Relaxed structures from a DFT study of these cases:
- pseudomorphic Pt on Nb(110)
- Pt (Fm-3m)

They can include metastable forms and reference structures, such as a clean host or a free molecule. Learned potentials proposed many of the starting structures, and made any amorphous part.

Whole layers (Nb8Pt), relaxed in r2SCAN+rVV10 with the first 2 atoms held:
9
Lattice="2.8524 0 0 1.9016 2.6893 0 0 0 38.3" pbc="T T F"
Nb 0 0 2
Nb 0.951 1.345 4.329
Nb 1.903 2.689 6.649
Nb 0.953 1.344 8.975
Nb 1.905 2.689 11.298
Nb 0.959 1.342 13.64
Nb 1.919 2.681 15.944
Nb 0.961 1.342 18.287
Pt 2.292 2.419 20.353

Whole layers (Nb8Pt), relaxed in PBEsol with the first 2 atoms held:
9
Lattice="2.8331 0 0 1.8887 2.6711 0 0 0 38.0407" pbc="T T F"
Nb 0 0 1.986
Nb 0.944 1.336 4.3
Nb 1.891 2.67 6.611
Nb 0.949 1.335 8.921
Nb 1.897 2.67 11.23
Nb 0.958 1.333 13.557
Nb 1.911 2.663 15.85
Nb 0.953 1.336 18.185
Pt 2.287 2.396 20.249

Whole layers (Nb8Pt), relaxed in rev-vdW-DF2 with the first 2 atoms held:
9
Lattice="2.8514 0 0 1.9009 2.6883 0 0 0 38.2862" pbc="T T F"
Nb 0 0 1.999
Nb 0.951 1.344 4.327
Nb 1.901 2.688 6.653
Nb 0.951 1.343 8.975
Nb 1.903 2.687 11.297
Nb 0.956 1.34 13.637
Nb 1.914 2.679 15.943
Nb 3.801 1.344 18.289
Pt 2.298 2.406 20.372

Whole layers (Nb8Pt), relaxed in RPBE with the first 2 atoms held:
9
Lattice="2.8831 0 0 1.9221 2.7182 0 0 0 38.7117" pbc="T T F"
Nb 0 0 2.022
Nb 0.961 1.359 4.376
Nb 0.002 0.001 6.721
Nb 0.964 1.361 9.07
Nb 0.005 0.002 11.417
Nb 0.972 1.36 13.783
Nb 1.942 2.712 16.113
Nb 0.971 1.361 18.478
Pt 2.332 2.437 20.572

Whole layers (Nb8Pt2), relaxed in r2SCAN+rVV10 with the first 2 atoms held:
10
Lattice="2.8524 0 0 1.9016 2.6893 0 0 0 38.3" pbc="T T F"
Nb 0 0 2
Nb 0.951 1.345 4.329
Nb 4.752 2.688 6.65
Nb 3.799 1.342 8.977
Nb 4.745 2.685 11.303
Nb 3.788 1.34 13.64
Nb 2.826 0 15.955
Nb 3.77 1.348 18.26
Pt 2.693 0.092 20.34
Pt 1.268 1.099 22.481

Whole layers (Nb8Pt2), relaxed in r2SCAN+rVV10 with the first 2 atoms held:
10
Lattice="2.8524 0 0 1.9016 2.6893 0 0 0 38.3" pbc="T T F"
Nb 0 0 2
Nb 0.951 1.345 4.329
Nb 2.851 0.001 6.65
Nb 3.799 1.348 8.977
Nb 2.848 0.005 11.303
Nb 3.8 1.349 13.641
Nb 1.905 2.689 15.956
Nb 0.959 1.341 18.261
Pt 2.028 2.602 20.34
Pt 3.451 1.596 22.482

Whole layers (Nb8Pt2), relaxed in PBEsol with the first 2 atoms held:
10
Lattice="2.8331 0 0 1.8887 2.6711 0 0 0 38.0407" pbc="T T F"
Nb 0 0 1.987
Nb 0.944 1.336 4.3
Nb 0.003 0.004 6.61
Nb 3.786 1.349 8.92
Nb 0.018 0.023 11.228
Nb 0.974 1.366 13.552
Nb 0.043 0.029 15.85
Nb 0.995 1.363 18.152
Pt 2.145 2.554 20.238
Pt 3.578 1.543 22.374

Whole layers (Nb8Pt2), relaxed in rev-vdW-DF2 with the first 2 atoms held:
10
Lattice="2.8514 0 0 1.9009 2.6883 0 0 0 38.2862" pbc="T T F"
Nb 0 0 1.999
Nb 0.951 1.344 4.327
Nb 2.848 0.002 6.654
Nb 3.795 1.348 8.978
Nb 2.842 0.005 11.301
Nb 3.793 1.348 13.641
Nb 1.901 2.687 15.953
Nb 0.955 1.34 18.27
Pt 2.125 2.529 20.37
Pt 3.56 1.515 22.544

Whole layers (Nb8Pt2), relaxed in RPBE with the first 2 atoms held:
10
Lattice="2.8831 0 0 1.9221 2.7182 0 0 0 38.7117" pbc="T T F"
Nb 0 0 2.021
Nb 0.961 1.359 4.376
Nb 1.923 2.716 6.722
Nb 0.963 1.355 9.071
Nb 1.926 2.712 11.42
Nb 0.97 1.348 13.784
Nb 1.942 2.699 16.121
Nb 0.989 1.333 18.455
Pt 2.149 2.552 20.566
Pt 3.591 1.534 22.765

Whole layers (Nb8Pt3, net moment 0.6 μB), relaxed in r2SCAN+rVV10 with the first 2 atoms held:
11
Lattice="2.8524 0 0 1.9016 2.6893 0 0 0 38.3" pbc="T T F"
Nb 0 0 2
Nb 0.951 1.345 4.329
Nb 2.852 0.001 6.649
Nb 3.801 1.348 8.976
Nb 2.85 0.005 11.298
Nb 0.953 1.349 13.639
Nb 1.921 2.683 15.952
Nb 0.983 1.331 18.266
Pt 2.179 2.502 20.38
Pt 3.554 1.528 22.516
Pt 2.183 0.48 24.567

Whole layers (Nb8Pt3), relaxed in PBEsol with the first 2 atoms held:
11
Lattice="2.8331 0 0 1.8887 2.6711 0 0 0 38.0407" pbc="T T F"
Nb 0 0 1.987
Nb 0.944 1.336 4.3
Nb 4.721 2.671 6.611
Nb 3.775 1.335 8.92
Nb 4.719 2.668 11.227
Nb 0.945 1.329 13.553
Nb 1.904 2.652 15.85
Nb 0.965 1.312 18.16
Pt 2.207 2.437 20.276
Pt 3.581 1.463 22.413
Pt 2.2 0.436 24.472

Whole layers (Nb8Pt3), relaxed in rev-vdW-DF2 with the first 2 atoms held:
11
Lattice="2.8514 0 0 1.9009 2.6883 0 0 0 38.2862" pbc="T T F"
Nb 0 0 1.999
Nb 0.951 1.344 4.327
Nb 2.851 0.001 6.655
Nb 3.801 1.347 8.979
Nb 2.851 0.003 11.301
Nb 0.956 1.345 13.643
Nb 1.923 2.679 15.955
Nb 0.98 1.33 18.277
Pt 2.243 2.454 20.408
Pt 3.628 1.474 22.574
Pt 2.235 0.443 24.666

Whole layers (Nb8Pt3), relaxed in RPBE with the first 2 atoms held:
11
Lattice="2.8831 0 0 1.9221 2.7182 0 0 0 38.7117" pbc="T T F"
Nb 0 0 2.021
Nb 0.961 1.359 4.376
Nb 2.882 0 6.722
Nb 3.841 1.36 9.071
Nb 2.878 0.002 11.418
Nb 3.843 1.359 13.783
Nb 1.937 2.707 16.121
Nb 0.987 1.341 18.462
Pt 2.237 2.496 20.603
Pt 3.626 1.512 22.794
Pt 2.216 0.469 24.904

Whole layers (Nb8Pt, net moment 0.2 μB), relaxed in r2SCAN+rVV10 with the first 2 atoms held:
9
Lattice="2.8524 0 0 1.9016 2.6893 0 0 0 38.3" pbc="T T F"
Nb 0 0 2
Nb 0.951 1.345 4.329
Nb 0 0 6.651
Nb 3.802 1.347 8.974
Nb 2.846 0.006 11.306
Nb 3.785 1.359 13.622
Nb 2.826 0.02 15.926
Pt 3.546 1.528 18.109
Nb 2 2.622 20.251

Whole layers (Nb8Pt, net moment 0.2 μB), relaxed in r2SCAN+rVV10 with the first 2 atoms held:
9
Lattice="2.8524 0 0 1.9016 2.6893 0 0 0 38.3" pbc="T T F"
Nb 0 0 2
Nb 0.951 1.345 4.329
Nb 4.753 2.689 6.651
Nb 0.95 1.341 8.975
Nb 1.904 2.68 11.307
Nb 0.963 1.326 13.624
Nb 1.921 2.665 15.927
Pt 1.198 1.16 18.11
Nb 2.742 0.068 20.253

Whole layers (Nb8Pt), relaxed in PBEsol with the first 2 atoms held:
9
Lattice="2.8331 0 0 1.8887 2.6711 0 0 0 38.0407" pbc="T T F"
Nb 0 0 1.986
Nb 0.944 1.336 4.3
Nb 1.89 2.671 6.612
Nb 3.777 1.337 8.917
Nb 2.829 0.004 11.235
Nb 3.763 1.347 13.537
Nb 2.815 0.014 15.835
Pt 3.484 1.543 18.017
Nb 1.988 2.601 20.159

Whole layers (Nb8Pt), relaxed in rev-vdW-DF2 with the first 2 atoms held:
9
Lattice="2.8514 0 0 1.9009 2.6883 0 0 0 38.2862" pbc="T T F"
Nb 0 0 1.999
Nb 0.951 1.344 4.327
Nb 0.001 0.001 6.656
Nb 3.8 1.346 8.975
Nb 2.845 0.006 11.307
Nb 3.784 1.356 13.624
Nb 2.831 0.014 15.934
Pt 3.5 1.557 18.135
Nb 1.999 2.618 20.298

Whole layers (Nb8Pt), relaxed in RPBE with the first 2 atoms held:
9
Lattice="2.8831 0 0 1.9221 2.7182 0 0 0 38.7117" pbc="T T F"
Nb 0 0 2.022
Nb 0.961 1.359 4.376
Nb 0 0 6.724
Nb 3.842 1.36 9.069
Nb 2.874 0.003 11.427
Nb 3.824 1.369 13.769
Nb 2.856 0.015 16.096
Pt 3.545 1.565 18.318
Nb 2.014 2.647 20.491
